Relaxed surfaces of KTe3La2 (P-3m1)

Miller indices refer to the conventional cell with roughly a = 4.6 Å, c = 12.1 Å. A slab's termination, or an adsorbate's site, needn't be the most stable one. Unless it was free, the lattice is the bulk crystal's, which may come from another functional.

A (0001) slab with K beyond the crystal's formula (K2La2Te3), relaxed in r2SCAN:
7
Lattice="4.6408 0 0 -2.3204 4.019 0 0 0 27.6586" pbc="T T F"
K 0 0 8.028
Te 0 2.679 10.115
La 2.32 1.34 11.987
Te 0 0 13.829
La 0 2.679 15.672
Te 2.32 1.34 17.544
K 0 0 19.631

A (0001) slab with La2Te3 beyond the crystal's formula (KLa4Te6), relaxed in r2SCAN:
11
Lattice="4.6408 0 0 -2.3204 4.019 0 0 0 35.0619" pbc="T T F"
Te 0 2.679 7.845
La 2.32 1.34 9.435
Te 0 0 11.52
La 0 2.679 13.448
Te 2.32 1.34 15.233
K 0 0 17.531
Te 0 2.679 19.829
La 2.32 1.34 21.614
Te 0 0 23.542
La 0 2.679 25.627
Te 2.32 1.34 27.216
